Relaxed structures from a DFT study of N2 adsorbed on bare Ir(111)

They can include metastable forms and reference structures, such as a clean host or a free molecule. Learned potentials proposed many of the starting structures, and made any amorphous part.

A slab (Ir64N2), relaxed in rev-vdW-DF2 with the first 32 atoms held:
66
Lattice="10.9141 0 0 -5.4571 9.4519 0 0 0 24.156" pbc="T T F"
Ir 0 1.575 5.033
Ir 2.729 1.575 5.033
Ir 5.457 1.575 5.033
Ir 8.186 1.575 5.033
Ir -1.364 3.938 5.033
Ir 1.364 3.938 5.033
Ir 4.092 3.938 5.033
Ir 6.821 3.938 5.033
Ir -2.729 6.302 5.033
Ir 0 6.302 5.033
Ir 2.729 6.302 5.033
Ir 5.457 6.302 5.033
Ir -4.092 8.664 5.033
Ir -1.364 8.664 5.033
Ir 1.364 8.664 5.033
Ir 4.092 8.664 5.033
Ir 1.364 0.788 7.26
Ir 4.092 0.788 7.26
Ir 6.821 0.788 7.26
Ir 9.55 0.788 7.26
Ir 0 3.15 7.26
Ir 2.729 3.15 7.26
Ir 5.457 3.15 7.26
Ir 8.186 3.15 7.26
Ir -1.364 5.514 7.26
Ir 1.364 5.514 7.26
Ir 4.092 5.514 7.26
Ir 6.821 5.514 7.26
Ir -2.729 7.877 7.26
Ir 0 7.877 7.26
Ir 2.729 7.877 7.26
Ir 5.457 7.877 7.26
Ir -1.357 2.364 9.449
Ir 5.461 4.722 9.45
Ir 4.093 7.085 9.45
Ir -5.452 9.449 9.447
Ir 2.731 9.446 9.449
Ir 1.368 2.365 9.45
Ir 4.098 2.361 9.45
Ir 6.826 2.361 9.45
Ir -2.719 4.725 9.451
Ir 0.005 4.738 9.475
Ir 2.728 4.726 9.451
Ir -4.084 7.085 9.45
Ir -1.348 7.08 9.474
Ir 1.356 7.079 9.475
Ir -2.721 9.446 9.451
Ir 0.006 9.444 9.451
Ir 0.003 1.571 11.637
Ir 2.731 1.573 11.635
Ir 5.462 1.577 11.638
Ir 8.191 1.573 11.636
Ir -1.378 3.916 11.632
Ir 1.385 3.912 11.634
Ir 4.099 3.935 11.639
Ir 6.822 3.933 11.638
Ir -2.755 6.295 11.634
Ir 2.762 6.297 11.634
Ir 5.46 6.3 11.635
Ir -4.093 8.665 11.637
Ir -1.372 8.691 11.634
Ir 1.377 8.687 11.631
Ir 4.098 8.664 11.636
Ir 0.004 6.299 11.798
N 0.002 6.3 13.73
N 0.001 6.301 14.848

A slab (Ir64N2), relaxed in vdW-DF2 with the first 32 atoms held:
66
Lattice="11.2731 0 0 -5.6365 9.7628 0 0 0 24.9504" pbc="T T F"
Ir 0 1.627 5.198
Ir 2.818 1.627 5.198
Ir 5.637 1.627 5.198
Ir 8.455 1.627 5.198
Ir -1.409 4.068 5.198
Ir 1.409 4.068 5.198
Ir 4.227 4.068 5.198
Ir 7.045 4.068 5.198
Ir -2.818 6.509 5.198
Ir 0 6.509 5.198
Ir 2.818 6.509 5.198
Ir 5.637 6.509 5.198
Ir -4.227 8.949 5.198
Ir -1.409 8.949 5.198
Ir 1.409 8.949 5.198
Ir 4.227 8.949 5.198
Ir 1.409 0.814 7.499
Ir 4.227 0.814 7.499
Ir 7.045 0.814 7.499
Ir 9.864 0.814 7.499
Ir 0 3.254 7.499
Ir 2.818 3.254 7.499
Ir 5.637 3.254 7.499
Ir 8.455 3.254 7.499
Ir -1.409 5.695 7.499
Ir 1.409 5.695 7.499
Ir 4.227 5.695 7.499
Ir 7.045 5.695 7.499
Ir -2.818 8.136 7.499
Ir 0 8.136 7.499
Ir 2.818 8.136 7.499
Ir 5.637 8.136 7.499
Ir 0.001 -0.001 9.752
Ir -1.405 2.446 9.754
Ir 1.408 2.446 9.755
Ir 4.229 2.441 9.755
Ir 7.046 2.441 9.755
Ir -2.81 4.884 9.757
Ir 0.001 4.901 9.79
Ir 2.812 4.885 9.757
Ir 5.637 4.88 9.755
Ir -4.221 7.321 9.755
Ir -1.395 7.314 9.787
Ir 1.393 7.311 9.79
Ir 4.222 7.32 9.755
Ir -2.814 9.758 9.756
Ir 0.002 9.755 9.757
Ir 2.816 9.756 9.754
Ir -0.001 1.624 12.017
Ir 2.818 1.627 12.016
Ir 5.639 1.631 12.018
Ir 8.458 1.625 12.018
Ir -1.43 4.042 12.012
Ir 1.431 4.035 12.014
Ir 4.231 4.066 12.021
Ir 7.043 4.064 12.018
Ir -2.855 6.503 12.015
Ir 2.857 6.506 12.014
Ir 5.637 6.509 12.016
Ir -4.232 8.952 12.018
Ir -1.423 8.984 12.015
Ir 1.421 8.98 12.012
Ir 4.23 8.951 12.017
Ir 0.004 6.506 12.213
N -0.002 6.51 14.204
N -0.002 6.511 15.321

A slab (Ir64N2), relaxed in RPBE with the first 32 atoms held:
66
Lattice="10.9911 0 0 -5.4956 9.5186 0 0 0 24.3264" pbc="T T F"
Ir 0 1.586 5.068
Ir 2.748 1.586 5.068
Ir 5.496 1.586 5.068
Ir 8.244 1.586 5.068
Ir -1.373 3.966 5.068
Ir 1.373 3.966 5.068
Ir 4.121 3.966 5.068
Ir 6.869 3.966 5.068
Ir -2.748 6.346 5.068
Ir 0 6.346 5.068
Ir 2.748 6.346 5.068
Ir 5.496 6.346 5.068
Ir -4.121 8.725 5.068
Ir -1.373 8.725 5.068
Ir 1.373 8.725 5.068
Ir 4.121 8.725 5.068
Ir 1.373 0.794 7.311
Ir 4.121 0.794 7.311
Ir 6.869 0.794 7.311
Ir 9.617 0.794 7.311
Ir 0 3.173 7.311
Ir 2.748 3.173 7.311
Ir 5.496 3.173 7.311
Ir 8.244 3.173 7.311
Ir -1.373 5.553 7.311
Ir 1.373 5.553 7.311
Ir 4.121 5.553 7.311
Ir 6.869 5.553 7.311
Ir -2.748 7.932 7.311
Ir 0 7.932 7.311
Ir 2.748 7.932 7.311
Ir 5.496 7.932 7.311
Ir -1.367 2.381 9.512
Ir 1.377 2.382 9.514
Ir 4.127 2.378 9.513
Ir 6.874 2.377 9.513
Ir -2.737 4.759 9.515
Ir 0.005 4.773 9.541
Ir 2.747 4.76 9.515
Ir 5.5 4.755 9.513
Ir -4.112 7.135 9.514
Ir -1.357 7.129 9.54
Ir 1.364 7.128 9.541
Ir 4.121 7.135 9.514
Ir -5.49 9.516 9.51
Ir -2.74 9.512 9.514
Ir 0.006 9.51 9.515
Ir 2.75 9.511 9.512
Ir 0.002 1.582 11.715
Ir 2.75 1.584 11.713
Ir 5.5 1.589 11.715
Ir 8.248 1.584 11.714
Ir -1.389 3.943 11.709
Ir 1.395 3.938 11.711
Ir 4.128 3.963 11.717
Ir 6.87 3.961 11.715
Ir -2.776 6.339 11.712
Ir 2.783 6.341 11.711
Ir 5.499 6.345 11.713
Ir -4.123 8.726 11.715
Ir 1.386 8.75 11.709
Ir 4.127 8.726 11.714
Ir -1.382 8.753 11.712
Ir 0.004 6.343 11.909
N 0.002 6.345 13.848
N 0.001 6.347 14.971
